Relaxed structures from a DFT study of interstitial H at the coincidence interface of B20 CoSi(001) with Ti(0001)

They can include metastable forms and reference structures, such as a clean host or a free molecule. Learned potentials proposed many of the starting structures, and made any amorphous part.

A slab (Co72HSi72Ti60, net moment 20.7 μB), relaxed in r2SCAN with the first 39 atoms held:
205
Lattice="8.7644 0 0 -4.3822 13.1466 0 0 0 33.56" pbc="T T F"
Ti 4.428 11.947 12.849
Ti 0.111 4.222 12.916
Ti 4.551 6.603 12.919
Ti 4.497 1.356 13.08
Ti 0.084 9.249 13.068
Ti 2.911 4.484 13.382
Ti -1.334 6.698 13.352
Ti -2.708 9.281 13.414
Ti 7.466 1.507 13.534
Ti 1.796 1.921 13.504
Ti 6.134 4.07 13.548
Ti 3.014 9.566 13.54
Ti 1.827 7.018 13.574
Ti 1.752 12.111 13.559
Ti -1.797 12.254 13.624
Si -0.18 3.221 15.232
Si 4.22 3.202 15.201
Co 0.727 5.451 15.152
Co 5.112 5.558 15.16
Si 4.209 7.787 15.181
Co 0.829 9.996 15.248
Co 0.681 0.978 15.3
Co 5.21 1.097 15.277
Si -0.12 7.792 15.267
Co 5.079 10.062 15.31
Si 4.046 12.08 15.295
Si -0.081 12.095 15.434
Si 2.914 1.052 15.899
Si -1.48 5.448 15.858
Si 2.891 5.506 15.888
Si -1.456 9.915 15.897
Co 2.01 3.299 16.046
Co -2.36 7.752 16.024
Co 6.377 3.297 16.123
Co 2.012 7.764 16.122
Si 7.277 1.048 16.164
Si 2.903 9.891 16.159
Co -2.349 12.098 16.213
Co 1.991 12.1 16.318
Ti 5.707 0.49 6.544
Ti 1.336 3.102 6.509
Ti 0.041 5.631 6.519
Ti 5.711 5.733 6.497
Ti 4.401 8.275 6.532
Ti 1.313 8.392 6.521
Ti -3.07 11.031 6.545
Ti 0.016 0.374 6.56
Ti 4.419 2.985 6.55
Ti -0.003 10.913 6.574
Ti 2.997 0.576 6.848
Ti 7.382 3.212 6.824
Ti 2.996 5.842 6.835
Ti -1.395 8.487 6.84
Ti 2.966 11.114 6.872
Ti 2.923 3.812 8.64
Ti -1.466 6.447 8.615
Ti 7.285 1.192 8.665
Ti 1.275 1.521 8.723
Ti 5.656 4.148 8.716
Ti 1.262 6.805 8.694
Ti 2.907 9.074 8.661
Ti -3.118 9.432 8.711
Ti -1.491 11.726 8.71
Ti 1.232 12.062 8.758
Ti 4.554 1.542 9.047
Ti 0.188 4.186 8.986
Ti 4.597 6.81 8.979
Ti 0.171 9.468 9.048
Ti 4.543 12.066 9.054
Ti 2.837 5.694 10.828
Ti 7.205 3.011 10.928
Ti -1.581 8.263 10.908
Ti 2.743 10.91 10.914
Ti 2.799 0.409 11.008
Ti 6.251 0.416 11.147
Ti 1.846 3.099 11.075
Ti 6.258 5.615 11.081
Ti 0.201 6.151 11.116
Ti 1.827 8.334 11.124
Ti -2.557 10.915 11.14
Ti 0.168 0.893 11.169
Ti 4.497 3.491 11.217
Ti 4.471 8.741 11.164
Ti 0.088 11.411 11.273
Co 4.208 6.795 17.34
Co -0.154 2.401 17.425
Co 4.192 2.367 17.384
Si 0.703 4.635 17.39
Si 5.064 4.641 17.4
Co -0.188 6.769 17.355
Si 5.096 9.033 17.445
Si 0.698 0.237 17.53
Si 5.06 0.257 17.549
Si 0.688 9.016 17.477
Co -0.199 11.127 17.488
Co 4.214 11.191 17.508
Si 2.066 2.446 18.24
Si 2.067 6.809 18.227
Si 6.439 6.813 18.188
Si 6.437 2.445 18.281
Co -1.436 4.572 18.285
Co 2.941 4.585 18.273
Co -1.449 8.947 18.325
Co 2.948 8.951 18.348
Si -2.322 11.182 18.319
Co 2.942 0.196 18.366
Co 7.321 0.207 18.408
Si 2.07 11.191 18.373
Co 0.75 1.141 19.633
Co 5.109 1.138 19.641
Si 4.244 3.276 19.639
Co 0.738 5.498 19.565
Co 5.125 5.504 19.559
Si -0.134 7.624 19.634
Si 4.263 7.63 19.637
Co 0.734 9.861 19.635
Co 5.122 9.865 19.632
Si -0.128 3.276 19.65
Si -0.136 12.021 19.705
Si 4.26 12.028 19.711
Si -1.5 5.455 20.439
Si 2.886 5.455 20.438
Si 2.876 1.08 20.495
Si 7.258 1.083 20.509
Co 2.017 3.323 20.511
Co 6.39 3.319 20.516
Co -2.37 7.678 20.506
Co 2.009 7.678 20.508
Si -1.498 9.816 20.483
Si 2.887 9.816 20.498
Co -2.368 12.072 20.552
Co 2.007 12.074 20.566
Co -0.182 2.402 21.805
Co 4.197 2.404 21.804
Si 0.691 4.637 21.835
Si 5.071 4.637 21.835
Co -0.183 6.764 21.79
Co 4.202 6.766 21.788
Co -0.188 11.144 21.825
Co 4.197 11.147 21.827
Si 0.689 0.253 21.869
Si 5.066 0.255 21.875
Si 0.691 8.998 21.859
Si 5.077 9 21.858
Co 2.927 0.204 22.737
Co 7.31 0.207 22.738
Si 2.057 2.447 22.662
Si 6.436 2.448 22.669
Co -1.452 4.585 22.71
Co 2.931 4.585 22.71
Si 2.063 6.816 22.652
Si 6.445 6.818 22.651
Co -1.452 8.957 22.728
Co 2.929 8.958 22.728
Si -2.321 11.199 22.681
Si 2.059 11.199 22.686
Co 0.752 1.132 24.004
Co 5.125 1.135 24.014
Co 0.755 5.507 23.99
Co 5.135 5.515 23.989
Co 0.747 9.886 24.008
Co 5.132 9.886 24.006
Si -0.141 3.273 24.061
Si 4.236 3.271 24.067
Si -0.137 7.642 24.065
Si 4.246 7.647 24.062
Si -0.143 12.031 24.08
Si 4.24 12.03 24.078
Si 2.88 1.069 24.887
Si 7.248 1.063 24.889
Co 2.001 3.294 24.889
Co 6.365 3.298 24.896
Si -1.492 5.448 24.864
Si 2.876 5.441 24.872
Co -2.382 7.668 24.895
Co 1.995 7.666 24.892
Si -1.507 9.825 24.887
Si 2.874 9.821 24.887
Co -2.389 12.058 24.901
Co 1.99 12.054 24.903
Co -0.155 2.36 26.155
Co 4.238 2.369 26.206
Co -0.136 6.73 26.172
Co 4.226 6.739 26.164
Co -0.152 11.125 26.18
Co 4.231 11.118 26.176
Si 0.713 0.196 26.438
Si 5.154 4.67 26.384
Si 0.724 8.978 26.428
Si 5.108 8.975 26.433
Si 5.105 0.21 26.452
Si 0.748 4.588 26.451
Co 7.292 0.149 27.016
Co 2.899 0.164 27.018
Si 2.023 2.341 27.024
Co -1.458 4.539 26.991
Co 2.963 4.499 27.021
Co -1.468 8.92 27.013
Co 2.911 8.912 27.01
Si 6.502 2.365 27.061
Si 2.09 6.735 27.052
Si 6.492 6.752 27.064
Si -2.294 11.127 27.061
Si 2.09 11.122 27.064
H 4.048 3.406 27.54

A slab (Co72HSi72Ti60, net moment 20.2 μB), relaxed in r2SCAN with the first 39 atoms held:
205
Lattice="8.7644 0 0 -4.3822 13.1466 0 0 0 33.56" pbc="T T F"
Ti 4.428 11.947 12.849
Ti 0.111 4.222 12.916
Ti 4.551 6.603 12.919
Ti 4.497 1.356 13.08
Ti 0.084 9.249 13.068
Ti 2.911 4.484 13.382
Ti -1.334 6.698 13.352
Ti -2.708 9.281 13.414
Ti 7.466 1.507 13.534
Ti 1.796 1.921 13.504
Ti 6.134 4.07 13.548
Ti 3.014 9.566 13.54
Ti 1.827 7.018 13.574
Ti 1.752 12.111 13.559
Ti -1.797 12.254 13.624
Si -0.18 3.221 15.232
Si 4.22 3.202 15.201
Co 0.727 5.451 15.152
Co 5.112 5.558 15.16
Si 4.209 7.787 15.181
Co 0.829 9.996 15.248
Co 0.681 0.978 15.3
Co 5.21 1.097 15.277
Si -0.12 7.792 15.267
Co 5.079 10.062 15.31
Si 4.046 12.08 15.295
Si -0.081 12.095 15.434
Si 2.914 1.052 15.899
Si -1.48 5.448 15.858
Si 2.891 5.506 15.888
Si -1.456 9.915 15.897
Co 2.01 3.299 16.046
Co -2.36 7.752 16.024
Co 6.377 3.297 16.123
Co 2.012 7.764 16.122
Si 7.277 1.048 16.164
Si 2.903 9.891 16.159
Co -2.349 12.098 16.213
Co 1.991 12.1 16.318
H -1.487 12.002 5.575
Ti 5.725 0.568 6.535
Ti 4.361 2.98 6.535
Ti 1.336 3.08 6.492
Ti 0.066 5.629 6.521
Ti 5.712 5.733 6.492
Ti 4.411 8.301 6.524
Ti 1.337 8.434 6.522
Ti -2.985 11.139 6.539
Ti -0.06 0.392 6.554
Ti -0.113 10.972 6.562
Ti 3.019 0.419 6.784
Ti 7.378 3.225 6.815
Ti 3 5.857 6.834
Ti -1.371 8.47 6.857
Ti 2.982 11.072 6.861
Ti 2.909 3.825 8.641
Ti -1.465 6.422 8.615
Ti 7.292 1.209 8.682
Ti 1.308 1.493 8.688
Ti 5.638 4.13 8.702
Ti 1.256 6.81 8.69
Ti 2.925 9.066 8.673
Ti -3.108 9.443 8.692
Ti 1.246 12.064 8.716
Ti -1.469 11.721 8.811
Ti 4.531 1.529 9.033
Ti 0.186 4.173 8.981
Ti 4.608 6.813 8.97
Ti 4.55 12.058 9.045
Ti 0.193 9.472 9.051
Ti 2.838 5.698 10.825
Ti 7.199 3.017 10.934
Ti -1.578 8.266 10.895
Ti 2.746 10.911 10.907
Ti 2.797 0.415 11.034
Ti 6.246 0.416 11.14
Ti 1.837 3.097 11.067
Ti 6.256 5.613 11.079
Ti 0.201 6.152 11.114
Ti 1.83 8.334 11.131
Ti 0.166 0.89 11.155
Ti 4.491 3.487 11.207
Ti 4.476 8.74 11.16
Ti -2.563 10.91 11.157
Ti 0.096 11.412 11.277
Co 4.208 6.795 17.34
Co -0.154 2.401 17.425
Co 4.192 2.366 17.384
Si 0.703 4.636 17.39
Si 5.064 4.641 17.401
Co -0.188 6.769 17.355
Si 5.096 9.033 17.445
Si 0.698 0.237 17.53
Si 5.06 0.257 17.549
Si 0.688 9.016 17.477
Co -0.199 11.127 17.488
Co 4.214 11.191 17.508
Si 2.067 2.446 18.24
Si 2.067 6.809 18.227
Si 6.438 6.813 18.188
Si 6.437 2.445 18.282
Co -1.435 4.572 18.285
Co 2.941 4.585 18.274
Co -1.449 8.947 18.324
Co 2.948 8.951 18.348
Si -2.322 11.182 18.319
Co 2.942 0.196 18.366
Co 7.322 0.207 18.408
Si 2.07 11.191 18.373
Co 0.751 1.141 19.632
Co 5.109 1.138 19.64
Si 4.244 3.276 19.64
Co 0.738 5.498 19.564
Co 5.125 5.504 19.559
Si -0.134 7.624 19.634
Si 4.263 7.63 19.637
Co 0.734 9.861 19.634
Co 5.122 9.864 19.631
Si -0.128 3.276 19.65
Si -0.136 12.021 19.705
Si 4.26 12.028 19.71
Si -1.5 5.454 20.439
Si 2.885 5.455 20.438
Si 2.876 1.08 20.496
Si 7.259 1.083 20.508
Co 2.017 3.324 20.513
Co 6.39 3.32 20.516
Co -2.37 7.678 20.507
Co 2.008 7.678 20.508
Si -1.499 9.816 20.483
Si 2.886 9.816 20.498
Co -2.368 12.072 20.552
Co 2.007 12.074 20.566
Co -0.182 2.403 21.804
Co 4.195 2.404 21.805
Si 0.69 4.637 21.837
Si 5.07 4.637 21.837
Co -0.185 6.764 21.791
Co 4.199 6.764 21.788
Co -0.188 11.143 21.825
Co 4.197 11.147 21.826
Si 0.69 0.255 21.87
Si 5.066 0.255 21.874
Si 0.691 8.998 21.859
Si 5.076 8.999 21.858
Co 2.928 0.206 22.737
Co 7.313 0.206 22.737
Si 2.057 2.449 22.665
Si 6.439 2.45 22.667
Co -1.451 4.587 22.711
Co 2.931 4.587 22.712
Si 2.062 6.817 22.654
Si 6.443 6.817 22.654
Co -1.453 8.959 22.727
Co 2.929 8.958 22.728
Si -2.321 11.201 22.682
Si 2.061 11.2 22.686
Co 0.749 1.135 24.005
Co 5.13 1.135 24.005
Co 0.747 5.511 23.989
Co 5.129 5.511 23.989
Co 0.748 9.888 24.005
Co 5.131 9.889 24.004
Si -0.143 3.272 24.067
Si 4.239 3.273 24.067
Si -0.142 7.644 24.064
Si 4.242 7.644 24.064
Si -0.142 12.032 24.079
Si 4.241 12.032 24.079
Si 2.872 1.067 24.889
Si 7.255 1.067 24.89
Co 1.992 3.296 24.891
Co 6.374 3.296 24.891
Si -1.509 5.447 24.876
Si 2.873 5.447 24.876
Co -2.39 7.671 24.889
Co 1.992 7.672 24.889
Si -1.508 9.826 24.888
Si 2.875 9.825 24.888
Co -2.39 12.056 24.901
Co 1.992 12.056 24.901
Co -0.149 2.364 26.171
Co 4.233 2.364 26.171
Co -0.148 6.74 26.167
Co 4.234 6.741 26.166
Co -0.148 11.123 26.178
Co 4.234 11.123 26.177
Si 0.722 0.216 26.438
Si 5.104 0.216 26.438
Si 0.723 4.598 26.432
Si 5.106 4.598 26.431
Si 0.724 8.975 26.435
Si 5.106 8.975 26.434
Co 2.91 0.155 27.013
Co 7.292 0.155 27.013
Co -1.471 4.538 27.005
Co 2.912 4.538 27.005
Co -1.47 8.915 27.01
Co 2.912 8.915 27.01
Si 2.091 2.366 27.056
Si 6.473 2.366 27.056
Si 2.092 6.743 27.052
Si 6.475 6.743 27.051
Si -2.29 11.124 27.061
Si 2.093 11.124 27.061

A slab (Co72HSi72Ti60, net moment 19.9 μB), relaxed in r2SCAN with the first 39 atoms held:
205
Lattice="8.7644 0 0 -4.3822 13.1466 0 0 0 33.56" pbc="T T F"
Ti 4.428 11.947 12.849
Ti 0.111 4.222 12.916
Ti 4.551 6.603 12.919
Ti 4.497 1.356 13.08
Ti 0.084 9.249 13.068
Ti 2.911 4.484 13.382
Ti -1.334 6.698 13.352
Ti -2.708 9.281 13.414
Ti 7.466 1.507 13.534
Ti 1.796 1.921 13.504
Ti 6.134 4.07 13.548
Ti 3.014 9.566 13.54
Ti 1.827 7.018 13.574
Ti 1.752 12.111 13.559
Ti -1.797 12.254 13.624
Si -0.18 3.221 15.232
Si 4.22 3.202 15.201
Co 0.727 5.451 15.152
Co 5.112 5.558 15.16
Si 4.209 7.787 15.181
Co 0.829 9.996 15.248
Co 0.681 0.978 15.3
Co 5.21 1.097 15.277
Si -0.12 7.792 15.267
Co 5.079 10.062 15.31
Si 4.046 12.08 15.295
Si -0.081 12.095 15.434
Si 2.914 1.052 15.899
Si -1.48 5.448 15.858
Si 2.891 5.506 15.888
Si -1.456 9.915 15.897
Co 2.01 3.299 16.046
Co -2.36 7.752 16.024
Co 6.377 3.297 16.123
Co 2.012 7.764 16.122
Si 7.277 1.048 16.164
Si 2.903 9.891 16.159
Co -2.349 12.098 16.213
Co 1.991 12.1 16.318
H 2.913 2.115 5.553
Ti 5.699 0.496 6.547
Ti 4.4 2.99 6.515
Ti 1.399 3.064 6.485
Ti 0.064 5.613 6.523
Ti 5.719 5.724 6.499
Ti 4.407 8.274 6.534
Ti 1.313 8.389 6.523
Ti -3.071 11.046 6.549
Ti 0.004 0.368 6.57
Ti -0.021 10.925 6.568
Ti 2.976 0.611 6.786
Ti 7.39 3.211 6.818
Ti 3.005 5.837 6.841
Ti -1.393 8.48 6.84
Ti 2.961 11.107 6.876
Ti 2.923 3.82 8.645
Ti -1.458 6.438 8.612
Ti 7.278 1.192 8.667
Ti 1.275 1.513 8.727
Ti 5.652 4.143 8.71
Ti 1.266 6.805 8.697
Ti 2.912 9.072 8.664
Ti -3.111 9.436 8.71
Ti -1.492 11.746 8.707
Ti 1.233 12.061 8.755
Ti 4.538 1.542 9.027
Ti 0.193 4.179 8.976
Ti 4.606 6.812 8.979
Ti 0.169 9.472 9.041
Ti 4.536 12.062 9.058
Ti 2.842 5.699 10.83
Ti 7.208 3.012 10.924
Ti -1.579 8.258 10.905
Ti 2.74 10.911 10.917
Ti 2.801 0.413 11.015
Ti 6.245 0.418 11.145
Ti 1.842 3.099 11.074
Ti 6.259 5.612 11.079
Ti 0.202 6.146 11.114
Ti 1.825 8.334 11.126
Ti -2.557 10.915 11.137
Ti 0.166 0.89 11.169
Ti 4.497 3.485 11.211
Ti 4.472 8.742 11.163
Ti 0.085 11.41 11.268
Co 4.208 6.795 17.34
Co -0.154 2.401 17.425
Co 4.192 2.366 17.384
Si 0.703 4.636 17.39
Si 5.064 4.641 17.401
Co -0.188 6.769 17.355
Si 5.096 9.033 17.445
Si 0.698 0.237 17.53
Si 5.06 0.257 17.549
Si 0.688 9.016 17.477
Co -0.199 11.127 17.488
Co 4.214 11.191 17.508
Si 2.067 2.446 18.24
Si 2.067 6.809 18.227
Si 6.438 6.813 18.188
Si 6.437 2.445 18.282
Co -1.435 4.572 18.285
Co 2.941 4.585 18.274
Co -1.449 8.947 18.324
Co 2.948 8.951 18.348
Si -2.322 11.182 18.319
Co 2.942 0.196 18.366
Co 7.322 0.207 18.408
Si 2.07 11.191 18.373
Co 0.751 1.141 19.632
Co 5.109 1.137 19.64
Si 4.244 3.276 19.64
Co 0.738 5.498 19.564
Co 5.125 5.503 19.559
Si -0.134 7.624 19.634
Si 4.263 7.63 19.637
Co 0.734 9.861 19.634
Co 5.122 9.864 19.631
Si -0.128 3.276 19.65
Si -0.136 12.021 19.705
Si 4.26 12.028 19.71
Si -1.5 5.454 20.439
Si 2.885 5.455 20.438
Si 2.876 1.08 20.496
Si 7.259 1.083 20.508
Co 2.017 3.323 20.513
Co 6.39 3.32 20.516
Co -2.37 7.678 20.507
Co 2.008 7.678 20.508
Si -1.499 9.816 20.483
Si 2.886 9.816 20.498
Co -2.368 12.072 20.552
Co 2.007 12.074 20.566
Co -0.182 2.403 21.804
Co 4.195 2.404 21.805
Si 0.69 4.637 21.837
Si 5.07 4.637 21.837
Co -0.185 6.764 21.791
Co 4.199 6.764 21.789
Co -0.188 11.143 21.825
Co 4.197 11.147 21.826
Si 0.69 0.254 21.87
Si 5.066 0.255 21.874
Si 0.691 8.998 21.859
Si 5.076 8.999 21.858
Co 2.928 0.206 22.737
Co 7.312 0.206 22.737
Si 2.057 2.449 22.665
Si 6.439 2.45 22.667
Co -1.451 4.587 22.711
Co 2.931 4.587 22.712
Si 2.062 6.817 22.654
Si 6.443 6.817 22.654
Co -1.453 8.958 22.727
Co 2.929 8.958 22.728
Si -2.321 11.201 22.682
Si 2.061 11.2 22.686
Co 0.749 1.135 24.005
Co 5.13 1.135 24.005
Co 0.747 5.511 23.989
Co 5.129 5.511 23.989
Co 0.748 9.888 24.005
Co 5.13 9.888 24.004
Si -0.143 3.272 24.067
Si 4.239 3.273 24.067
Si -0.142 7.644 24.064
Si 4.241 7.644 24.064
Si -0.142 12.031 24.079
Si 4.241 12.032 24.079
Si 2.872 1.067 24.889
Si 7.255 1.067 24.89
Co 1.992 3.296 24.891
Co 6.374 3.296 24.891
Si -1.509 5.447 24.876
Si 2.873 5.447 24.876
Co -2.39 7.671 24.889
Co 1.992 7.671 24.889
Si -1.508 9.825 24.888
Si 2.875 9.825 24.888
Co -2.39 12.056 24.901
Co 1.992 12.056 24.901
Co -0.149 2.364 26.171
Co 4.233 2.364 26.171
Co -0.148 6.74 26.167
Co 4.234 6.74 26.166
Co -0.148 11.123 26.178
Co 4.234 11.123 26.177
Si 0.722 0.216 26.438
Si 5.104 0.216 26.438
Si 0.723 4.598 26.432
Si 5.105 4.598 26.431
Si 0.724 8.974 26.435
Si 5.106 8.974 26.434
Co 2.91 0.155 27.013
Co 7.292 0.155 27.013
Co -1.471 4.538 27.005
Co 2.912 4.538 27.005
Co -1.47 8.915 27.01
Co 2.912 8.915 27.01
Si 2.091 2.366 27.056
Si 6.473 2.365 27.056
Si 2.092 6.743 27.052
Si 6.474 6.743 27.051
Si -2.29 11.124 27.061
Si 2.093 11.124 27.061

A slab (Co72HSi72Ti60, net moment 20 μB), relaxed in r2SCAN with the first 39 atoms held:
205
Lattice="8.7644 0 0 -4.3822 13.1466 0 0 0 33.56" pbc="T T F"
Ti 4.428 11.947 12.849
Ti 0.111 4.222 12.916
Ti 4.551 6.603 12.919
Ti 4.497 1.356 13.08
Ti 0.084 9.249 13.068
Ti 2.911 4.484 13.382
Ti -1.334 6.698 13.352
Ti -2.708 9.281 13.414
Ti 7.466 1.507 13.534
Ti 1.796 1.921 13.504
Ti 6.134 4.07 13.548
Ti 3.014 9.566 13.54
Ti 1.827 7.018 13.574
Ti 1.752 12.111 13.559
Ti -1.797 12.254 13.624
Si -0.18 3.221 15.232
Si 4.22 3.202 15.201
Co 0.727 5.451 15.152
Co 5.112 5.558 15.16
Si 4.209 7.787 15.181
Co 0.829 9.996 15.248
Co 0.681 0.978 15.3
Co 5.21 1.097 15.277
Si -0.12 7.792 15.267
Co 5.079 10.062 15.31
Si 4.046 12.08 15.295
Si -0.081 12.095 15.434
Si 2.914 1.052 15.899
Si -1.48 5.448 15.858
Si 2.891 5.506 15.888
Si -1.456 9.915 15.897
Co 2.01 3.299 16.046
Co -2.36 7.752 16.024
Co 6.377 3.297 16.123
Co 2.012 7.764 16.122
Si 7.277 1.048 16.164
Si 2.903 9.891 16.159
Co -2.349 12.098 16.213
Co 1.991 12.1 16.318
H -0.133 2.223 5.532
Ti -0.007 0.468 6.531
Ti 1.345 3.103 6.473
Ti 0.032 5.623 6.519
Ti 5.715 5.715 6.495
Ti 4.411 8.28 6.526
Ti 1.308 8.392 6.518
Ti -3.077 11.062 6.547
Ti 5.708 0.505 6.559
Ti 4.415 2.985 6.56
Ti -0.004 10.916 6.574
Ti 7.409 3.146 6.761
Ti 2.998 5.843 6.826
Ti -1.4 8.496 6.837
Ti 2.992 0.571 6.863
Ti 2.966 11.127 6.868
Ti 2.923 3.819 8.64
Ti -1.468 6.462 8.615
Ti 7.275 1.201 8.683
Ti 1.277 1.529 8.723
Ti 5.676 4.141 8.71
Ti 1.263 6.802 8.689
Ti 2.907 9.077 8.653
Ti -3.123 9.441 8.707
Ti -1.487 11.724 8.716
Ti 1.228 12.061 8.76
Ti 0.176 4.179 8.97
Ti 4.594 6.81 8.968
Ti 0.171 9.466 9.043
Ti 4.543 12.082 9.038
Ti 4.545 1.543 9.055
Ti 2.837 5.698 10.829
Ti 7.211 3.014 10.941
Ti -1.582 8.267 10.909
Ti 2.748 10.912 10.908
Ti 2.8 0.409 11.009
Ti 1.84 3.102 11.069
Ti 6.252 5.616 11.075
Ti 0.196 6.147 11.11
Ti 1.823 8.334 11.121
Ti -2.562 10.917 11.138
Ti 6.247 0.417 11.151
Ti 0.167 0.889 11.166
Ti 4.495 3.49 11.214
Ti 4.469 8.739 11.16
Ti 0.088 11.408 11.273
Co 4.208 6.795 17.34
Co -0.154 2.401 17.425
Co 4.192 2.366 17.384
Si 0.704 4.635 17.39
Si 5.064 4.641 17.401
Co -0.188 6.769 17.355
Si 5.096 9.033 17.445
Si 0.698 0.236 17.53
Si 5.06 0.257 17.549
Si 0.688 9.016 17.477
Co -0.199 11.127 17.488
Co 4.214 11.191 17.508
Si 2.067 2.446 18.24
Si 2.068 6.808 18.227
Si 6.438 6.813 18.188
Si 6.437 2.445 18.282
Co -1.435 4.572 18.285
Co 2.941 4.585 18.274
Co -1.449 8.946 18.324
Co 2.948 8.951 18.348
Si -2.322 11.181 18.319
Co 2.942 0.196 18.366
Co 7.322 0.207 18.408
Si 2.07 11.191 18.373
Co 0.751 1.14 19.632
Co 5.109 1.137 19.64
Si 4.244 3.276 19.64
Co 0.738 5.498 19.564
Co 5.125 5.503 19.559
Si -0.134 7.624 19.634
Si 4.263 7.63 19.637
Co 0.734 9.86 19.634
Co 5.122 9.864 19.631
Si -0.128 3.276 19.65
Si -0.136 12.021 19.705
Si 4.26 12.028 19.71
Si -1.5 5.454 20.439
Si 2.885 5.454 20.439
Si 2.876 1.079 20.496
Si 7.259 1.082 20.509
Co 2.017 3.323 20.513
Co 6.39 3.32 20.516
Co -2.37 7.677 20.507
Co 2.009 7.677 20.508
Si -1.498 9.815 20.483
Si 2.886 9.816 20.498
Co -2.368 12.072 20.552
Co 2.007 12.074 20.566
Co -0.182 2.402 21.804
Co 4.195 2.403 21.805
Si 0.691 4.636 21.837
Si 5.071 4.636 21.837
Co -0.185 6.764 21.791
Co 4.199 6.764 21.789
Co -0.188 11.143 21.825
Co 4.198 11.146 21.826
Si 0.691 0.254 21.87
Si 5.066 0.254 21.874
Si 0.691 8.997 21.859
Si 5.076 8.999 21.858
Co 2.928 0.205 22.737
Co 7.313 0.206 22.737
Si 2.057 2.449 22.665
Si 6.439 2.449 22.667
Co -1.45 4.586 22.711
Co 2.931 4.587 22.712
Si 2.062 6.816 22.654
Si 6.443 6.816 22.654
Co -1.453 8.958 22.727
Co 2.93 8.958 22.728
Si -2.321 11.2 22.682
Si 2.061 11.2 22.686
Co 0.749 1.134 24.005
Co 5.13 1.134 24.005
Co 0.747 5.511 23.989
Co 5.13 5.51 23.989
Co 0.748 9.887 24.005
Co 5.131 9.888 24.004
Si -0.143 3.272 24.067
Si 4.239 3.272 24.067
Si -0.141 7.643 24.064
Si 4.242 7.643 24.064
Si -0.142 12.031 24.079
Si 4.241 12.032 24.079
Si 2.872 1.067 24.889
Si 7.255 1.067 24.89
Co 1.992 3.296 24.891
Co 6.374 3.295 24.891
Si -1.509 5.446 24.876
Si 2.873 5.447 24.876
Co -2.39 7.671 24.889
Co 1.992 7.671 24.889
Si -1.508 9.825 24.888
Si 2.875 9.824 24.888
Co -2.39 12.055 24.901
Co 1.992 12.055 24.901
Co -0.149 2.363 26.171
Co 4.234 2.364 26.171
Co -0.147 6.74 26.167
Co 4.235 6.74 26.166
Co -0.148 11.122 26.178
Co 4.235 11.122 26.177
Si 0.722 0.216 26.438
Si 5.104 0.216 26.438
Si 0.723 4.597 26.432
Si 5.106 4.597 26.431
Si 0.724 8.974 26.435
Si 5.106 8.974 26.434
Co 2.91 0.155 27.013
Co 7.293 0.154 27.013
Co -1.47 4.537 27.005
Co 2.912 4.538 27.005
Co -1.47 8.914 27.01
Co 2.912 8.914 27.01
Si 2.091 2.365 27.056
Si 6.473 2.365 27.056
Si 2.093 6.743 27.052
Si 6.475 6.742 27.051
Si -2.289 11.124 27.061
Si 2.093 11.123 27.061
